Relaxed point defects in GaTe (C2/m)

Each is one defect in a periodic cell, named by the atoms that it adds and removes. Nearby atoms may have rearranged, and its site needn't be the most stable one. Unless it was free, the lattice is the bulk crystal's, which may come from another functional.

One interstitial Co atom (CoGa24Te24, charge +2, atomic moments summing to 1.2 μB), loosely relaxed in r2SCAN+rVV10:
49
Lattice="-8.7972 6.1258 0.063 -2.7093 4.0839 10.1894 8.7972 10.2096 -0.063" pbc="T T T"
Te 2.623 6.116 0.512
Te -6.164 8.18 0.529
Te 2.575 10.192 0.493
Te 2.629 14.285 0.465
Ga 0.907 4.085 0.809
Ga -7.864 6.14 0.806
Ga 0.895 8.131 0.817
Ga 0.892 12.271 0.776
Ga 3.498 10.189 2.95
Ga 3.508 14.312 2.937
Ga -5.371 8.216 3.062
Ga -5.377 12.225 3.103
Te 5.228 12.257 3.143
Te -0.164 4.096 3.285
Te -0.069 8.178 3.335
Te -0.032 16.341 3.271
Te -3.698 6.158 3.375
Te -3.644 10.228 3.362
Te -0.004 12.257 3.382
Te -3.689 14.286 3.369
Co 2.688 12.257 4.226
Ga 1.324 6.073 4.274
Ga -7.467 8.228 4.303
Ga 1.332 10.129 4.401
Ga 1.325 14.383 4.384
Ga 4.757 12.26 5.792
Ga -4.032 6.139 6.004
Ga -4.004 10.195 5.99
Ga -4.058 14.26 6.005
Te -2.591 4.04 6.812
Te -2.631 16.347 6.84
Te 0.949 6.071 6.887
Te -2.546 8.141 6.903
Te -7.832 8.158 6.92
Te -2.562 12.237 6.924
Ga 2.477 12.242 6.891
Te 0.868 10.123 6.973
Te 0.865 14.364 6.952
Ga -6.137 6.14 7.2
Ga -6.12 10.186 7.189
Ga -6.165 14.232 7.215
Ga 5.2 14.27 9.243
Ga -3.652 16.346 9.332
Ga -3.594 8.169 9.37
Ga -3.622 12.237 9.39
Te 3.455 12.272 9.431
Te -5.274 6.114 9.707
Te -5.31 10.199 9.72
Te -5.313 14.295 9.73

One interstitial Ni atom (Ga24NiTe24, charge +2), loosely relaxed in r2SCAN+rVV10:
49
Lattice="-8.7972 6.1258 0.063 -2.7093 4.0839 10.1894 8.7972 10.2096 -0.063" pbc="T T T"
Te 2.641 14.291 0.437
Te 2.623 6.104 0.522
Te -6.168 8.18 0.539
Te 2.593 10.19 0.463
Ga 0.912 12.273 0.701
Ga 0.898 4.081 0.81
Ga -7.864 6.136 0.813
Ga 0.907 8.129 0.802
Ga 3.486 10.233 2.917
Ga 3.488 14.27 2.911
Ga -5.365 8.243 3.072
Ga -5.366 12.207 3.112
Te 5.192 12.263 3.167
Te -0.182 4.098 3.28
Te -0.009 8.212 3.342
Te 0.167 12.254 3.337
Te -3.716 14.296 3.349
Te 0 16.314 3.291
Te -3.738 6.153 3.374
Te -3.599 10.235 3.353
Ga 1.329 6.064 4.271
Ga -7.466 8.238 4.297
Ni 2.729 12.252 4.262
Ga 1.349 14.364 4.445
Ga 1.375 10.155 4.478
Ga 4.731 12.265 5.819
Ga -4.059 6.123 6.002
Ga -4.011 10.19 5.973
Ga -4.085 14.276 5.982
Te -2.604 4.038 6.823
Te -2.646 16.352 6.813
Te 0.938 6.068 6.882
Te -2.569 8.123 6.889
Te -7.841 8.166 6.914
Ga 2.452 12.238 6.908
Te -2.588 12.252 6.903
Te 0.833 10.122 7.016
Te 0.839 14.366 6.984
Ga -6.153 6.14 7.216
Ga -6.12 10.187 7.178
Ga -6.18 14.234 7.215
Ga 5.192 14.264 9.258
Ga -3.662 16.343 9.309
Ga -3.598 8.173 9.364
Ga -3.623 12.225 9.382
Te 3.441 12.269 9.453
Te -5.271 6.116 9.722
Te -5.319 10.199 9.713
Te -5.305 14.284 9.726

One interstitial Ni atom (Ga24NiTe24, charge +4), loosely relaxed in r2SCAN+rVV10:
49
Lattice="-8.7972 6.1258 0.063 -2.7093 4.0839 10.1894 8.7972 10.2096 -0.063" pbc="T T T"
Te 2.619 6.096 0.419
Te 2.635 10.212 0.406
Te 2.587 14.311 0.444
Te -6.261 8.136 0.528
Ga 0.885 4.094 0.806
Ga -7.967 6.116 0.849
Ga 0.943 8.167 0.767
Ga 0.96 12.251 0.812
Ga 3.297 6.017 2.968
Ga -5.448 8.11 3.046
Ga 3.346 10.219 2.963
Ga 3.356 14.398 2.981
Te -0.194 8.218 3.23
Te -0.166 4.146 3.308
Te -3.697 6.152 3.343
Te 5.095 12.246 3.294
Te -0.226 12.268 3.253
Te -3.715 14.342 3.313
Te -3.793 10.19 3.376
Te -0.137 16.351 3.374
Ga 1.208 6.237 4.243
Ga 1.227 10.233 4.193
Ga 1.26 14.211 4.246
Ga -7.546 8.267 4.338
Ni -2.452 16.316 4.294
Ga 4.865 12.242 5.946
Ga -3.957 6.108 5.981
Ga -3.964 10.164 6.008
Ga -3.967 14.247 5.955
Te 0.999 10.19 6.814
Te -2.485 4.071 6.913
Te 1.07 6.138 6.856
Te -2.524 8.143 6.923
Te -7.76 8.152 6.938
Te -2.52 12.23 6.876
Te 1.044 14.237 6.861
Te -2.402 16.304 6.881
Ga 2.718 12.194 7.116
Ga -6.083 6.098 7.179
Ga -6.071 14.332 7.202
Ga -6.089 10.215 7.257
Ga 5.114 14.292 9.257
Ga -3.636 8.183 9.387
Ga -3.586 12.26 9.357
Ga -3.629 16.337 9.396
Te -5.329 6.144 9.741
Te 3.466 12.238 9.661
Te -5.287 14.297 9.738
Te -5.297 10.248 9.772

One interstitial Ni atom (Ga24NiTe24), relaxed in r2SCAN+rVV10:
49
Lattice="-8.7972 6.1258 0.063 -2.7093 4.0839 10.1894 8.7972 10.2096 -0.063" pbc="T T T"
Te 2.584 6.141 0.518
Te 2.533 10.258 0.527
Te 2.574 14.243 0.532
Te -6.204 8.148 0.57
Ga 0.896 4.082 0.818
Ga 0.792 12.277 0.845
Ga -7.9 6.098 0.913
Ga 0.875 8.186 0.863
Ga 3.403 6.132 3.047
Ga 3.449 10.362 3.008
Ga 3.48 14.17 3.03
Ga -5.392 8.17 3.108
Te 5.378 12.245 3.11
Te 5.03 8.232 3.249
Te -0.13 4.1 3.297
Te -3.722 6.092 3.333
Te -3.697 10.206 3.322
Te -0.414 12.281 3.256
Te -0.045 8.293 3.368
Te -0.019 16.238 3.354
Ga 1.306 6.145 4.249
Ga -7.489 8.153 4.309
Ga 1.282 10.509 4.345
Ga 1.291 14.012 4.349
Ni 3.098 12.27 4.458
Ga 4.988 12.255 5.812
Ga -4.055 14.316 5.947
Ga -4.031 6.071 5.959
Ga -4.021 10.193 5.95
Ga 2.561 12.239 6.826
Te -2.478 4.081 6.879
Te 0.981 6.105 6.872
Te -7.806 8.134 6.937
Te -2.575 8.121 6.857
Te -2.599 12.251 6.881
Te -2.524 16.295 6.87
Te 0.844 10.173 6.956
Te 0.846 14.298 6.963
Ga -6.154 6.04 7.139
Ga 2.624 8.194 7.079
Ga -6.123 10.182 7.155
Ga -3.587 8.15 9.342
Ga 5.228 14.258 9.282
Ga -3.638 16.349 9.321
Ga -3.611 12.257 9.38
Te 3.462 12.274 9.396
Te -5.269 6.096 9.656
Te -5.296 10.196 9.687
Te -5.328 14.304 9.676

One interstitial Ni atom (Ga24NiTe24, charge -2), loosely relaxed in r2SCAN+rVV10:
49
Lattice="-8.7972 6.1258 0.063 -2.7093 4.0839 10.1894 8.7972 10.2096 -0.063" pbc="T T T"
Te 2.645 10.213 0.044
Te 2.554 6.185 0.538
Te 2.564 14.259 0.47
Te -6.236 8.182 0.59
Ga 0.865 8.294 0.824
Ga 0.869 12.164 0.804
Ga 0.881 4.139 0.858
Ga -7.916 6.112 0.863
Ni 1.351 10.22 2.36
Ga 3.65 10.258 2.622
Ga 3.479 6.226 3.033
Ga 3.459 14.299 2.987
Ga -5.407 8.215 3.128
Te 5.244 12.338 3.207
Te -3.524 14.294 3.202
Te -3.694 6.188 3.329
Te -0.117 12.156 3.287
Te -0.13 16.32 3.273
Te -0.083 4.179 3.351
Te -0.082 8.299 3.382
Te -3.706 10.223 3.393
Ga 1.32 14.178 4.129
Ga 1.392 6.259 4.297
Ga -7.529 8.165 4.298
Ga 2.056 9.796 4.588
Ga -4.661 14.644 5.686
Ga 4.637 12.203 5.811
Ga -4.049 6.128 5.958
Ga -4.088 10.238 6.013
Te -2.653 4.02 6.839
Te 0.907 14.272 6.754
Te -2.797 16.253 6.824
Te 0.863 6.033 6.92
Te -7.903 8.088 6.926
Te -2.607 8.158 6.903
Te -2.828 12.361 6.854
Te 0.821 10.19 6.999
Ga -6.18 6.066 7.114
Ga 2.546 12.179 7.076
Ga -6.214 10.145 7.177
Ga -6.274 14.223 7.476
Ga 5.18 14.253 9.268
Ga -3.617 8.168 9.386
Ga -3.645 12.258 9.369
Ga -3.656 16.299 9.37
Te 3.457 12.244 9.586
Te -5.307 6.11 9.651
Te -5.347 10.189 9.712
Te -5.348 14.289 9.955

One interstitial Ni atom (Ga24NiTe24, charge -1, atomic moments summing to 0.6 μB), relaxed in r2SCAN+rVV10:
49
Lattice="-8.7972 6.1258 0.063 -2.7093 4.0839 10.1894 8.7972 10.2096 -0.063" pbc="T T T"
Te 2.577 6.146 0.525
Te 2.538 10.27 0.519
Te 2.56 14.246 0.532
Te -6.215 8.148 0.572
Ga 0.895 4.086 0.825
Ga 0.792 12.273 0.842
Ga -7.921 6.102 0.938
Ga 0.877 8.2 0.876
Ga 3.43 10.336 3.025
Ga 3.447 14.184 3.042
Ga 3.409 6.146 3.057
Ga -5.402 8.158 3.113
Te 5.37 12.245 3.132
Te 5.063 8.219 3.239
Te -0.452 12.284 3.225
Te -0.137 4.109 3.299
Te -3.716 6.099 3.33
Te -3.711 10.198 3.316
Te -0.046 8.28 3.361
Te -0.055 16.263 3.353
Ga 1.295 6.158 4.232
Ga -7.514 8.144 4.289
Ga 1.317 10.617 4.363
Ga 1.324 13.921 4.363
Ni 3.117 12.266 4.465
Ga -4.008 10.189 5.947
Ga 4.984 12.247 5.872
Ga -4.039 14.331 5.934
Ga -4.031 6.042 5.951
Ga 2.545 12.24 6.764
Te -2.445 4.095 6.889
Te 0.996 6.106 6.864
Te -7.788 8.133 6.926
Te -2.587 8.104 6.858
Te -2.597 12.253 6.875
Te -2.493 16.276 6.891
Te 0.836 10.151 6.964
Te 0.841 14.307 6.975
Ga -6.151 6.022 7.137
Ga 2.631 8.207 7.057
Ga -6.117 10.184 7.135
Ga -3.589 8.149 9.347
Ga 5.233 14.247 9.285
Ga -3.637 16.364 9.32
Ga -3.6 12.256 9.381
Te 3.456 12.279 9.408
Te -5.264 6.095 9.654
Te -5.297 10.199 9.672
Te -5.319 14.302 9.656

One interstitial Ni atom (Ga24NiTe24, charge +1, atomic moments summing to 0.8 μB), loosely relaxed in r2SCAN+rVV10:
49
Lattice="-8.7972 6.1258 0.063 -2.7093 4.0839 10.1894 8.7972 10.2096 -0.063" pbc="T T T"
Te 2.606 6.124 0.526
Te 2.57 10.205 0.517
Te 2.622 14.284 0.497
Te -6.181 8.171 0.557
Ga 0.9 4.085 0.815
Ga -7.88 6.125 0.849
Ga 0.886 8.147 0.835
Ga 0.884 12.276 0.792
Ga 3.471 10.23 2.99
Ga 3.485 14.279 2.987
Ga -5.366 8.217 3.092
Ga -5.378 12.237 3.116
Te 5.235 12.25 3.116
Te -0.158 4.093 3.286
Te -3.692 6.149 3.334
Te -0.067 8.214 3.345
Te -3.635 10.235 3.336
Te -3.691 14.291 3.333
Te -0.05 16.312 3.296
Te 0.007 12.265 3.357
Ga 1.315 6.092 4.258
Ga -7.471 8.199 4.297
Ga 1.359 10.189 4.413
Ni 2.804 12.259 4.354
Ga 1.361 14.329 4.397
Ga 4.803 12.254 5.773
Ga -4.052 6.118 5.954
Ga -4.014 10.2 5.96
Ga -4.074 14.278 5.963
Te -2.587 4.048 6.819
Te -2.622 16.336 6.829
Te 0.955 6.076 6.879
Te -2.575 8.126 6.873
Te -7.836 8.156 6.922
Ga 2.477 12.242 6.87
Te -2.587 12.251 6.907
Te 0.846 10.127 6.985
Te 0.845 14.36 6.965
Ga -6.147 6.115 7.179
Ga -6.123 10.178 7.16
Ga -6.169 14.255 7.203
Ga 5.209 14.264 9.255
Ga -3.635 16.349 9.332
Ga -3.588 8.167 9.355
Ga -3.62 12.23 9.388
Te 3.451 12.27 9.418
Te -5.265 6.111 9.684
Te -5.315 10.191 9.697
Te -5.304 14.292 9.72

One interstitial Ni atom (Ga24NiTe24, charge +3, atomic moments summing to 1 μB), loosely relaxed in r2SCAN+rVV10:
49
Lattice="-8.7972 6.1258 0.063 -2.7093 4.0839 10.1894 8.7972 10.2096 -0.063" pbc="T T T"
Te 2.612 6.116 0.44
Te 2.62 10.202 0.434
Te 2.616 14.306 0.458
Te -6.213 8.16 0.554
Ga 0.889 4.091 0.814
Ga -7.929 6.129 0.795
Ga 0.907 8.167 0.782
Ga 0.957 12.252 0.803
Ga 3.287 5.997 2.978
Ga 3.313 10.211 2.979
Ga 3.352 14.408 2.984
Ga -5.419 8.144 3.07
Te -0.222 8.196 3.247
Te 5.053 8.203 3.242
Te -0.217 12.263 3.248
Te -0.188 4.121 3.311
Te 5.062 12.254 3.28
Te -0.072 16.349 3.341
Te -3.694 6.147 3.363
Te -3.736 10.204 3.359
Ga 1.194 6.195 4.243
Ga 1.206 10.215 4.198
Ga -7.513 8.264 4.345
Ga 1.264 14.2 4.257
Ni -2.42 16.319 4.304
Ga 4.844 12.258 5.938
Ga -3.955 6.126 6
Ga -3.961 10.184 5.995
Ga -3.966 14.25 5.958
Te 0.994 10.191 6.82
Te -2.497 4.072 6.914
Te 1.034 6.134 6.855
Te -7.765 8.166 6.948
Te -2.506 8.151 6.921
Te -2.493 12.227 6.871
Te 1.05 14.256 6.861
Te -2.436 16.315 6.903
Ga 2.701 12.196 7.106
Ga -6.086 6.121 7.187
Ga -6.079 10.224 7.21
Ga -6.09 14.322 7.17
Ga -3.592 12.242 9.341
Ga 5.13 14.292 9.278
Ga -3.618 8.176 9.379
Ga -3.641 16.328 9.47
Te 3.459 12.246 9.635
Te -5.322 6.14 9.727
Te -5.306 10.228 9.733
Te -5.307 14.283 9.695

One interstitial B atom (BGa24Te24, charge +3), relaxed in r2SCAN+rVV10:
49
Lattice="-8.7972 6.1258 0.063 -2.7093 4.0839 10.1894 8.7972 10.2096 -0.063" pbc="T T T"
Te 2.645 6.12 0.488
Te 2.66 10.182 0.478
Te 2.655 14.34 0.507
Te -6.207 8.159 0.624
Ga 0.888 4.094 0.818
Ga -7.948 6.152 0.784
Ga 0.917 8.162 0.798
Ga 1.047 12.251 0.786
Ga 3.361 10.226 3.032
Ga 3.215 14.654 3.048
Ga -5.655 11.919 3.099
Ga -5.407 8.162 3.152
Te -0.182 12.252 3.2
Te -0.187 4.111 3.324
Te -0.217 8.201 3.253
Te -3.688 10.216 3.321
Te 5.254 12.122 3.309
Te -3.464 14.539 3.321
Te -3.641 6.143 3.351
Te -0.131 16.382 3.402
B -2.358 16.371 4.121
Ga 1.243 10.193 4.217
Ga 1.126 6.2 4.337
Ga 1.184 14.182 4.343
Ga -7.491 8.282 4.425
Ga 4.745 12.318 5.941
Ga -4.021 14.183 5.946
Ga -3.984 6.13 6.002
Ga -3.989 10.172 5.974
Te -2.439 16.311 6.524
Te 0.943 10.166 6.841
Te -2.49 12.197 6.835
Te -2.52 4.064 6.911
Te 0.951 6.108 6.941
Te -2.512 8.139 6.901
Te 0.953 14.267 6.935
Ga 2.647 8.142 7.049
Te -7.82 8.166 7.019
Ga 2.613 12.185 7.074
Ga -6.118 6.108 7.16
Ga -6.1 10.201 7.182
Ga -3.533 12.213 9.305
Ga 5.121 14.287 9.251
Ga -3.6 8.179 9.351
Ga -3.622 16.341 9.51
Te 3.475 12.227 9.591
Te -5.24 14.279 9.62
Te -5.301 6.136 9.706
Te -5.273 10.234 9.703

One interstitial B atom (BGa24Te24, charge +1), loosely relaxed in r2SCAN+rVV10:
49
Lattice="-8.7972 6.1258 0.063 -2.7093 4.0839 10.1894 8.7972 10.2096 -0.063" pbc="T T T"
Te 2.783 10.087 0.271
Te 2.769 14.405 0.293
Te 2.637 6.08 0.504
Te -6.165 8.219 0.56
Ga 0.972 8.152 0.732
Ga 0.884 4.096 0.838
Ga -7.818 6.152 0.808
Ga 1.235 12.243 0.769
Ga 3.279 10.542 2.808
Ga 3.291 14.004 2.829
B 1.537 12.252 2.92
Ga 3.379 6.143 3.055
Ga -5.428 8.177 3.103
Te -0.087 8.239 3.229
Te 5.225 12.253 3.244
Te -0.09 16.289 3.233
Te -0.216 4.117 3.299
Te 4.868 8.329 3.327
Te -3.911 6.005 3.363
Te -3.732 10.211 3.35
Te -0.684 12.286 3.543
Ga 1.286 6.116 4.258
Ga -7.524 8.196 4.289
Ga 1.088 10.362 4.25
Ga 1.106 14.16 4.252
Ga 4.904 12.214 5.911
Ga -3.987 6.104 5.988
Ga -3.997 10.202 5.982
Ga -3.97 14.315 6.029
Te -2.488 4.072 6.872
Te 0.99 6.135 6.893
Te -7.798 8.138 6.914
Te -2.522 8.144 6.871
Te 1.066 10.21 6.862
Te -2.529 12.226 6.9
Te 1.089 14.223 6.856
Te -2.447 16.291 6.94
Ga 2.814 12.195 7.123
Ga -6.078 6.12 7.178
Ga -6.112 10.197 7.162
Ga -6.059 14.25 7.22
Ga 5.246 14.287 9.278
Ga -3.58 8.167 9.35
Ga -3.587 12.234 9.352
Ga -3.454 16.305 9.476
Te -5.264 6.111 9.709
Te -5.285 10.217 9.696
Te 3.602 12.224 9.662
Te -5.234 14.307 9.761

One interstitial B atom (BGa24Te24, charge -1), loosely relaxed in r2SCAN+rVV10:
49
Lattice="-8.7972 6.1258 0.063 -2.7093 4.0839 10.1894 8.7972 10.2096 -0.063" pbc="T T T"
Te 2.549 6.146 0.391
Te -5.758 8.461 0.42
Te 2.843 14.119 0.426
Te 2.583 10.253 0.511
Ga -7.037 6.222 0.731
Ga 0.95 8.145 0.805
Ga 0.878 12.295 0.79
Ga 0.341 2.79 0.954
B -8.869 6.83 1.287
Ga 3.364 6.142 2.857
Ga -5.445 8.211 3.086
Ga 3.379 10.271 3.06
Ga 3.377 14.365 3.055
Te -0.218 12.276 3.235
Te -0.273 4.101 3.302
Te -0.182 8.189 3.261
Te 5.049 8.197 3.254
Te -0.464 16.425 3.35
Te -3.701 6.159 3.402
Te -3.722 10.237 3.364
Te 5.062 12.324 3.403
Ga 1.302 6.104 4.115
Ga 1.165 14.378 4.086
Ga -7.632 8.191 4.237
Ga 1.245 10.221 4.209
Ga -4.027 14.335 5.945
Ga -4.001 10.236 5.986
Ga -4.013 6.146 6.061
Ga 4.797 12.346 6.054
Te 0.906 14.321 6.748
Te 0.99 6.127 6.788
Te 0.952 10.219 6.848
Te -7.846 8.217 6.869
Te -2.542 8.186 6.917
Te -2.56 12.289 6.876
Te -2.558 16.366 6.894
Ga -6.209 6.144 7.083
Ga 2.665 8.176 7.081
Ga 2.617 12.284 7.109
Ga -6.105 10.213 7.176
Te -2.63 4.143 7.261
Ga -3.626 16.424 9.343
Ga -3.591 8.095 9.415
Ga -3.564 12.304 9.377
Te -5.627 6.222 9.598
Te -5.23 10.225 9.712
Te 3.348 12.221 9.679
Te -5.269 14.356 9.673
Ga 4.868 14.415 9.7

One interstitial B atom (BGa24Te24, atomic moments summing to 0.6 μB), loosely relaxed in r2SCAN+rVV10:
49
Lattice="-8.7972 6.1258 0.063 -2.7093 4.0839 10.1894 8.7972 10.2096 -0.063" pbc="T T T"
Te 2.797 10.082 0.291
Te 2.77 14.411 0.297
Te 2.629 6.086 0.508
Te -6.184 8.221 0.566
Ga 0.88 4.103 0.849
Ga -7.828 6.144 0.825
Ga 0.971 8.171 0.761
Ga 1.235 12.24 0.81
Ga 3.238 10.504 2.865
B 1.54 12.25 2.932
Ga 3.25 14.049 2.865
Ga 3.392 6.15 3.059
Ga -5.418 8.173 3.11
Te -0.137 8.198 3.224
Te 5.176 12.259 3.244
Te -0.147 16.331 3.221
Te -0.21 4.117 3.31
Te -3.861 6.051 3.34
Te 4.929 8.284 3.31
Te -3.725 10.212 3.345
Te -0.665 12.281 3.607
Ga 1.281 6.131 4.238
Ga 1.138 10.308 4.229
Ga 1.157 14.202 4.217
Ga -7.532 8.178 4.272
Ga 4.896 12.215 5.896
Ga -3.99 6.105 5.957
Ga -3.99 10.205 5.977
Ga -3.963 14.313 6.002
Te 1.085 14.239 6.844
Te -2.495 4.072 6.868
Te 0.998 6.129 6.882
Te -7.796 8.141 6.906
Te -2.529 8.139 6.881
Te 1.068 10.19 6.862
Te -2.535 12.228 6.914
Te -2.451 16.297 6.931
Ga 2.795 12.196 7.093
Ga -6.075 6.113 7.163
Ga -6.108 10.193 7.153
Ga -6.047 14.25 7.213
Ga 5.248 14.284 9.28
Ga -3.584 8.164 9.359
Ga -3.577 12.235 9.368
Ga -3.43 16.307 9.483
Te 3.598 12.22 9.638
Te -5.27 6.109 9.7
Te -5.286 10.217 9.69
Te -5.229 14.308 9.755

One interstitial B atom (BGa24Te24, charge +2, atomic moments summing to 0.5 μB), relaxed in r2SCAN+rVV10:
49
Lattice="-8.7972 6.1258 0.063 -2.7093 4.0839 10.1894 8.7972 10.2096 -0.063" pbc="T T T"
Te 2.611 6.142 0.414
Te 2.609 14.275 0.42
Te -6.193 8.181 0.51
Te 2.624 10.201 0.477
Ga 0.884 4.106 0.737
Ga -7.886 6.137 0.674
Ga 0.886 8.182 0.758
Ga 0.898 12.224 0.774
Ga 3.276 5.947 2.943
Ga 3.319 14.472 2.934
Ga -5.413 8.161 3.042
Ga 3.302 10.208 3.031
Te -0.183 4.142 3.236
Te -0.222 8.189 3.227
Te -0.216 12.237 3.236
Te -0.091 16.354 3.241
Te -3.675 6.14 3.269
Te -3.69 10.211 3.262
Te 5.182 12.116 3.291
Te -3.553 14.478 3.307
B 6.481 10.223 3.563
Ga 1.206 6.202 4.233
Ga 1.202 10.184 4.227
Ga -7.502 8.297 4.305
Ga 1.263 14.141 4.262
Ga -3.991 6.126 5.917
Ga -3.989 10.201 5.91
Ga 4.809 12.228 5.945
Ga -3.958 14.289 5.972
Te -2.533 4.071 6.843
Te 0.976 6.119 6.84
Te -2.526 8.147 6.821
Te 0.968 10.169 6.845
Te -2.51 12.212 6.826
Te -7.824 8.163 6.906
Te 0.98 14.269 6.863
Te -2.488 16.316 6.868
Ga 2.685 8.14 7.036
Ga -6.112 6.113 7.092
Ga -6.105 10.199 7.097
Ga 2.66 12.201 7.076
Ga 5.13 14.293 9.203
Ga -3.606 8.175 9.273
Ga -3.59 12.237 9.287
Ga -3.593 16.31 9.321
Te -5.309 6.144 9.645
Te -5.3 10.216 9.628
Te 3.5 12.229 9.603
Te -5.295 14.281 9.629

One interstitial S atom (Ga24STe24, charge -2), loosely relaxed in r2SCAN+rVV10:
49
Lattice="-8.7972 6.1258 0.063 -2.7093 4.0839 10.1894 8.7972 10.2096 -0.063" pbc="T T T"
Te 2.539 10.168 0.207
Te 2.642 14.249 0.421
Te -6.219 8.182 0.529
Te 2.616 6.167 0.612
Ga 0.9 4.136 0.813
Ga 0.86 8.177 0.779
Ga 0.932 12.206 0.805
Ga -7.855 6.077 0.881
Ga 3.349 10.534 2.909
Te 5.608 12.428 2.92
Ga 3.644 14.228 2.921
Ga 3.407 6.296 3.129
Te -0.32 8.063 3.135
Ga -5.362 8.238 3.067
Te -3.653 6.209 3.237
Te -0.058 4.097 3.306
Te -3.715 10.312 3.307
Te 0.006 12.111 3.271
Te 0.037 16.177 3.296
Te -3.687 14.412 3.357
Ga 1.254 6.228 4.218
Ga -7.474 8.107 4.229
Ga 1.627 13.939 4.261
Ga 1.476 9.832 4.496
S 3.134 11.823 5.47
Ga 5.338 12.253 5.522
Ga -4.078 6.117 5.84
Ga -4.096 10.286 5.906
Ga -4.268 14.499 5.904
Te -2.539 4.145 6.844
Te -2.68 8.177 6.802
Te -2.745 12.372 6.816
Te 0.823 14.337 6.792
Te 0.912 6.15 6.868
Te -7.825 8.139 6.863
Te -2.528 16.304 6.904
Ga -6.167 6.049 7.074
Ga -6.195 10.231 7.107
Ga 2.457 8.334 7.164
Te 0.462 10.074 7.322
Ga 2.086 12.109 7.454
Ga -3.603 8.201 9.325
Ga -3.632 12.263 9.324
Ga 5.23 14.276 9.27
Ga -3.595 16.357 9.375
Te -5.278 6.111 9.581
Te -5.353 10.216 9.639
Te 3.499 12.272 9.662
Te -5.31 14.332 9.727

One interstitial S atom (Ga24STe24), loosely relaxed in r2SCAN+rVV10:
49
Lattice="-8.7972 6.1258 0.063 -2.7093 4.0839 10.1894 8.7972 10.2096 -0.063" pbc="T T T"
Ga -7.758 6.198 0.46
Te 2.591 6.183 0.512
Te -6.093 8.254 0.517
Te 2.545 10.245 0.512
Te 2.597 14.269 0.5
Ga 0.921 4.105 0.799
Ga 0.868 8.207 0.854
Ga 0.828 12.285 0.857
S -0.714 16.7 1.807
Ga 3.353 10.246 3.034
Ga 3.355 14.388 3.038
Ga 3.381 6.177 3.055
Ga -5.448 8.191 3.091
Te -3.711 6.192 3.218
Te 5.018 12.295 3.181
Te -0.161 4.09 3.262
Te -0.203 8.201 3.316
Te -3.739 10.242 3.343
Te -0.204 12.311 3.338
Te -3.722 14.346 3.344
Te -0.368 16.379 4.134
Ga 1.258 6.135 4.227
Ga 1.252 10.236 4.244
Ga 1.282 14.292 4.298
Ga -7.503 8.238 4.403
Ga -4 6.195 5.833
Ga 4.762 12.239 5.805
Ga -3.97 10.265 5.973
Ga -4.009 14.335 5.984
Te -2.52 4.092 6.538
Te -2.517 8.185 6.828
Te 0.988 6.131 6.865
Te 0.97 10.235 6.878
Te -2.526 12.301 6.909
Te 1.047 14.318 6.935
Te -7.74 8.254 7.027
Te -2.595 16.367 6.984
Ga -6.073 6.17 7.089
Ga 2.664 8.185 7.098
Ga 2.702 12.237 7.079
Ga -6.053 10.269 7.196
Ga 5.324 14.308 8.93
Ga -3.542 8.176 9.309
Ga -3.598 12.301 9.378
Ga -3.669 16.369 9.409
Te -5.192 6.112 9.554
Te 3.551 12.369 9.566
Te -5.241 10.223 9.71
Te -5.348 14.32 9.708

One interstitial S atom (Ga24STe24, charge -1, atomic moments summing to 0.6 μB), loosely relaxed in r2SCAN+rVV10:
49
Lattice="-8.7972 6.1258 0.063 -2.7093 4.0839 10.1894 8.7972 10.2096 -0.063" pbc="T T T"
Te 2.559 10.194 0.394
Te 2.614 14.272 0.418
Te 2.571 6.157 0.515
Te -6.209 8.176 0.511
Ga 0.882 4.099 0.778
Ga 0.842 8.182 0.835
Ga 0.903 12.249 0.806
Ga -7.876 6.105 0.889
Te 5.417 12.297 2.928
Ga 3.572 14.266 2.92
Ga 3.444 10.305 2.973
Ga 3.407 6.188 3.051
Ga -5.373 8.212 3.053
Te -3.645 6.183 3.236
Te -0.142 4.089 3.258
Te -0.193 8.155 3.282
Te -3.684 10.26 3.283
Te -0.076 12.253 3.282
Te -3.671 14.323 3.339
Te -0.024 16.237 3.297
Ga 1.277 6.144 4.217
Ga -7.498 8.14 4.222
Ga 1.372 10.19 4.341
Ga 1.584 14.064 4.336
S 3.135 12.047 5.582
Ga 5.346 12.271 5.565
Ga -4.072 6.098 5.843
Ga -4.068 10.245 5.894
Ga -4.137 14.388 5.931
Te -2.488 4.153 6.843
Te -2.653 8.146 6.792
Te 0.942 6.12 6.857
Te -7.821 8.146 6.861
Te -2.663 12.296 6.858
Te 0.76 14.386 6.898
Te -2.509 16.297 6.885
Ga -6.172 6.052 7.071
Ga 2.547 8.245 7.108
Te 0.585 10.04 7.059
Ga -6.169 10.208 7.102
Ga 2.051 12.177 7.526
Ga -3.604 8.174 9.293
Ga 5.231 14.288 9.259
Ga -3.605 16.34 9.343
Ga -3.64 12.251 9.355
Te -5.287 6.107 9.571
Te -5.34 10.195 9.636
Te 3.509 12.267 9.683
Te -5.328 14.322 9.683

One interstitial Ag atom (AgGa24Te24, charge +1), relaxed in r2SCAN+rVV10:
49
Lattice="-8.7972 6.1258 0.063 -2.7093 4.0839 10.1894 8.7972 10.2096 -0.063" pbc="T T T"
Te 2.662 6.178 0.477
Te -6.105 8.16 0.529
Te 2.58 10.208 0.511
Te 2.624 14.259 0.493
Ga 1.012 4.104 0.747
Ga -7.821 6.138 0.842
Ga 0.882 8.164 0.805
Ga 0.882 12.25 0.845
Ag -1.688 2.052 2.067
Ga 3.457 6.173 3.006
Ga 3.314 14.43 3.028
Ga -5.308 8.204 3.065
Ga 3.276 10.114 3.058
Te -0.05 4.106 3.222
Te -3.666 6.114 3.3
Te -0.228 8.153 3.268
Te -3.649 10.258 3.288
Te -0.212 12.26 3.307
Te -3.665 14.361 3.331
Te -0.09 16.377 3.256
Te 4.798 12.26 3.408
Ga 1.347 6.223 4.225
Ga -7.406 8.183 4.271
Ga 1.186 10.173 4.261
Ga 1.253 14.222 4.27
Ga -3.924 6.106 5.939
Ga -3.956 10.217 5.919
Ga 4.783 12.238 6.038
Ga -3.986 14.307 5.962
Te 1.01 6.091 6.844
Te -2.478 8.153 6.798
Te -2.479 4.049 6.851
Te -7.788 8.159 6.892
Te 0.961 10.179 6.896
Te -2.519 12.251 6.867
Te 0.969 14.283 6.895
Te -2.521 16.32 6.919
Ga -6.11 6.097 7.018
Ga -6.065 10.185 7.116
Ga -6.105 14.277 7.146
Ga 2.651 12.216 7.165
Ga -3.478 8.199 9.28
Ga -3.586 12.24 9.329
Ga 5.281 14.258 9.261
Ga -3.602 16.321 9.383
Te -5.179 6.145 9.588
Te -5.25 10.177 9.651
Te 3.528 12.275 9.678
Te -5.296 14.279 9.68
